Relaxed structures: I-4 Ni3P(110) on Fd-3m Si(110)

3 cells of Ni3P(110) on 4 of Si(110), with [1-11] along [1-1-2]; the film is strained by +2.7% and +0.3% in the plane and −1.3% along its normal. The learned potential PET-MAD placed the film on the substrate, for up to three pairs of terminations. DFT then relaxed up to 6 Å on each side of the interface, with the rest of the substrate held and the rest of the film rigid, and the same atoms of each slab alone.

The interface (8 H, 72 Ni, 24 P and 96 Si atoms), relaxed in r2SCAN+rVV10:
200
Lattice="3.8403 5.431 0 -11.5209 5.431 0 0 0 48" pbc="T T F"
H -3.832 2.223 6.637
H 0.008 2.223 6.637
H -9.589 4.58 6.637
H -5.749 4.58 6.637
H -1.909 4.58 6.637
H 1.932 4.58 6.637
H -7.673 7.654 6.637
H -3.832 7.654 6.637
Si 0.008 1.355 7.854
Si -9.593 5.451 7.853
Si -5.753 5.451 7.853
Si -1.913 5.451 7.853
Si 1.927 5.451 7.853
Si -7.672 6.786 7.854
Si -3.832 6.786 7.854
Si 0.008 6.786 7.854
Si -3.834 2.723 9.753
Si 0.006 2.723 9.753
Si -5.754 4.077 9.752
Si -1.913 4.077 9.752
Si 1.927 4.077 9.752
Si -7.675 8.154 9.753
Si -3.834 8.154 9.753
Si -5.754 9.508 9.752
Si 0.004 1.359 11.666
Si -9.598 5.435 11.667
Si -5.758 5.435 11.667
Si -1.918 5.435 11.667
Si 1.922 5.435 11.667
Si -7.677 6.79 11.666
Si -3.836 6.79 11.666
Si 0.004 6.79 11.666
Si -3.84 2.715 13.58
Si 0 2.716 13.58
Si -5.76 4.073 13.58
Si -1.92 4.073 13.58
Si 1.92 4.073 13.58
Si -7.681 8.146 13.58
Si -3.84 8.146 13.58
Si -5.76 9.504 13.58
Si 0 1.358 15.5
Si -9.601 5.431 15.5
Si -5.76 5.431 15.5
Si -1.92 5.431 15.5
Si 1.92 5.431 15.5
Si -7.681 6.789 15.5
Si -3.84 6.789 15.5
Si 0 6.789 15.5
Si -3.84 2.715 17.421
Si 0 2.716 17.421
Si -5.76 4.073 17.421
Si -1.92 4.073 17.421
Si 1.92 4.073 17.421
Si -7.681 8.146 17.421
Si -3.84 8.146 17.421
Si -5.76 9.504 17.421
Si 0 1.358 19.341
Si -9.601 5.431 19.341
Si -5.76 5.431 19.341
Si -1.92 5.431 19.341
Si 1.92 5.431 19.341
Si -7.681 6.789 19.341
Si -3.84 6.789 19.341
Si 0 6.789 19.341
Si -3.84 2.715 21.261
Si 0 2.716 21.261
Si -5.76 4.073 21.261
Si -1.92 4.073 21.261
Si 1.92 4.073 21.261
Si -7.681 8.146 21.261
Si -3.84 8.146 21.261
Si -5.76 9.504 21.261
Si 0 1.358 23.181
Si -9.601 5.431 23.181
Si -5.76 5.431 23.181
Si -1.92 5.431 23.181
Si 1.92 5.431 23.181
Si -7.681 6.789 23.181
Si -3.84 6.789 23.181
Si 0 6.789 23.181
Si 0.038 2.712 25.089
Si -3.827 2.754 25.125
Si -5.754 4.083 25.084
Si -1.875 4.074 25.102
Si 1.933 4.065 25.071
Si -7.665 8.143 25.1
Si -3.814 8.143 25.095
Si -5.735 9.492 25.135
Si 1.889 5.52 26.894
Si 0.059 1.296 26.95
Si -1.811 5.446 27.01
Si -5.718 5.486 26.961
Si -3.765 6.728 26.969
Si -7.689 6.795 27.037
Si -9.551 5.357 27.121
Si 0.024 6.924 27.111
Si -5.711 4.104 28.828
Si -3.665 8.106 28.802
Si -7.773 8.349 28.792
Si -1.741 4.133 28.935
Si -0.443 2.165 29.035
Si 2.09 4.568 28.991
Si -5.621 9.421 29.102
Si -3.583 2.578 29.297
Ni 0.346 4.011 30.32
Ni -1.965 0.946 30.407
Ni -1.95 7.698 30.445
Ni -8.55 5.876 30.478
Ni -4.374 4.481 30.607
Ni -6.941 8.162 30.844
Ni 0.523 1.335 30.918
P -6.624 4.717 30.914
Ni -1.954 4.904 31.008
P -0.238 6.235 30.977
P -9.135 7.987 31.043
Ni -4.382 8.496 30.955
P -3.551 6.447 31.434
P -6.25 10.149 31.516
P -1.051 2.81 31.638
Ni 3.022 4.588 31.718
Ni -3.232 2.676 31.803
Ni -5.691 6.377 31.884
Ni 0.989 3.063 32.678
Ni -8.005 4.872 32.688
Ni -1.572 6.708 32.702
Ni -5.679 3.74 32.755
Ni 0.732 5.49 32.812
Ni -8.175 7.29 32.897
Ni -1.171 1.409 33.248
Ni -3.689 5.06 33.17
Ni -6.203 8.713 33.198
Ni -10.411 5.867 33.336
Ni -3.952 7.64 33.305
Ni -1.452 4.033 33.386
Ni -3.638 2.55 34.191
Ni 2.79 4.349 34.158
Ni -6.193 6.161 34.208
P -7.01 4.064 34.456
P -0.618 5.888 34.485
P -9.577 7.701 34.494
Ni 0.39 3.82 35.047
Ni -8.58 5.63 35.049
P -4.178 6.271 35.036
P -1.633 2.644 35.087
Ni -2.184 7.458 35.059
P -6.734 9.889 35.057
Ni 0.112 1.214 35.445
Ni -4.978 4.245 35.384
Ni -2.471 4.853 35.444
Ni 1.422 6.04 35.391
Ni -7.529 7.865 35.401
Ni -4.989 8.445 35.422
Ni -7.121 4.244 36.729
Ni -0.72 6.055 36.729
Ni -9.681 7.865 36.729
Ni -3.161 2.801 36.795
Ni 3.239 4.611 36.795
Ni -5.721 6.422 36.795
P -5.34 2.737 37.128
Ni -0.712 3.083 37.105
P 1.06 4.547 37.128
Ni -9.672 4.894 37.105
P -7.9 6.358 37.128
Ni -3.272 6.704 37.105
P 0.263 1.05 37.654
P -2.297 4.67 37.654
P -4.857 8.291 37.654
Ni -2.004 0.973 37.977
Ni -4.564 4.594 37.977
Ni -7.125 8.214 37.977
Ni -0.27 4.831 38.882
Ni -9.23 6.641 38.882
Ni -2.83 8.451 38.882
Ni 1.984 3.718 39.01
Ni -6.977 5.528 39.01
Ni -0.576 7.339 39.01
Ni -2.42 3.283 39.285
Ni -4.98 6.904 39.285
Ni -7.54 10.525 39.285
Ni -0.14 2.222 39.365
Ni -2.7 5.842 39.365
Ni -5.26 9.463 39.365
Ni -4.855 4.474 40.383
Ni 1.546 6.285 40.383
Ni -7.415 8.095 40.383
P 0.723 4.263 40.837
P -8.238 6.073 40.837
P -1.837 7.883 40.837
Ni -7.374 3.937 41.13
Ni -0.974 5.748 41.13
Ni -9.935 7.558 41.13
P -0.247 0.93 41.223
P -2.808 4.55 41.223
P -5.368 8.171 41.223
Ni -3.593 2.561 41.334
Ni 2.807 4.371 41.334
Ni -6.153 6.181 41.334
Ni -1.039 3.114 41.386
Ni -10 4.925 41.386
Ni -3.599 6.735 41.386

The strained slab of I-4 Ni3P(110) alone (72 Ni and 24 P atoms), relaxed in r2SCAN+rVV10:
96
Lattice="3.8403 5.431 0 -11.5209 5.431 0 0 0 24" pbc="T T F"
Ni -1.988 0.954 6.749
Ni 0.473 4.144 6.693
Ni -4.548 4.574 6.749
Ni -8.488 5.954 6.694
Ni -2.088 7.764 6.694
Ni -7.108 8.194 6.749
P -6.683 4.494 6.84
P -0.283 6.305 6.84
P -9.243 8.115 6.84
Ni 0.541 1.367 6.955
Ni -2.019 4.988 6.955
Ni -4.58 8.608 6.955
P -1.204 2.882 7.23
P -3.765 6.502 7.229
P -6.325 10.123 7.23
Ni -3.382 2.785 7.684
Ni 3.018 4.595 7.683
Ni -5.943 6.405 7.683
Ni 1.023 3.014 8.707
Ni -7.937 4.824 8.707
Ni -1.536 6.635 8.707
Ni -5.637 3.696 8.79
Ni 0.764 5.506 8.79
Ni -8.197 7.316 8.79
Ni -1.107 1.498 9.059
Ni -3.667 5.118 9.059
Ni -6.227 8.739 9.059
Ni -1.389 4.011 9.178
Ni -10.35 5.821 9.178
Ni -3.949 7.632 9.177
Ni -3.574 2.572 10.091
Ni 2.826 4.382 10.09
Ni -6.134 6.193 10.09
P -6.962 4.093 10.429
P -0.562 5.903 10.429
P -9.523 7.713 10.429
P -1.566 2.664 10.928
P -4.126 6.285 10.927
P -6.686 9.906 10.928
Ni 0.397 3.864 10.974
Ni -8.564 5.674 10.974
Ni -2.164 7.485 10.974
Ni 0.158 1.216 11.318
Ni -4.921 4.265 11.325
Ni -2.403 4.838 11.318
Ni 1.479 6.075 11.325
Ni -7.481 7.886 11.325
Ni -4.962 8.458 11.318
Ni -7.088 4.248 12.636
Ni -0.687 6.059 12.636
Ni -9.648 7.869 12.636
Ni -3.128 2.805 12.702
Ni -5.689 6.426 12.702
Ni -8.249 10.046 12.702
P -5.307 2.741 13.035
Ni -0.679 3.087 13.012
P 1.093 4.551 13.035
Ni -9.639 4.898 13.012
P -7.867 6.362 13.035
Ni -3.239 6.708 13.012
P 0.296 1.054 13.562
P -2.264 4.675 13.562
P -4.824 8.295 13.562
Ni -1.971 0.977 13.884
Ni -4.531 4.598 13.884
Ni -7.092 8.219 13.884
Ni -0.237 4.835 14.789
Ni -9.198 6.645 14.789
Ni -2.797 8.455 14.789
Ni 2.017 3.722 14.917
Ni -6.944 5.532 14.917
Ni -0.543 7.343 14.917
Ni -2.387 3.287 15.193
Ni -4.947 6.908 15.193
Ni -7.507 10.529 15.193
Ni -0.107 2.226 15.273
Ni -2.667 5.846 15.273
Ni -5.227 9.467 15.273
Ni -4.822 4.478 16.29
Ni 1.579 6.289 16.29
Ni -7.382 8.099 16.29
P 0.756 4.267 16.744
P -8.205 6.077 16.744
P -1.804 7.887 16.744
Ni -7.342 3.942 17.037
Ni -0.941 5.752 17.037
Ni -9.902 7.562 17.037
P -0.214 0.934 17.13
P -2.775 4.554 17.13
P -5.335 8.175 17.13
Ni -3.56 2.565 17.242
Ni 2.84 4.375 17.242
Ni -6.12 6.185 17.242
Ni -1.006 3.119 17.294
Ni -9.967 4.929 17.294
Ni -3.567 6.739 17.294
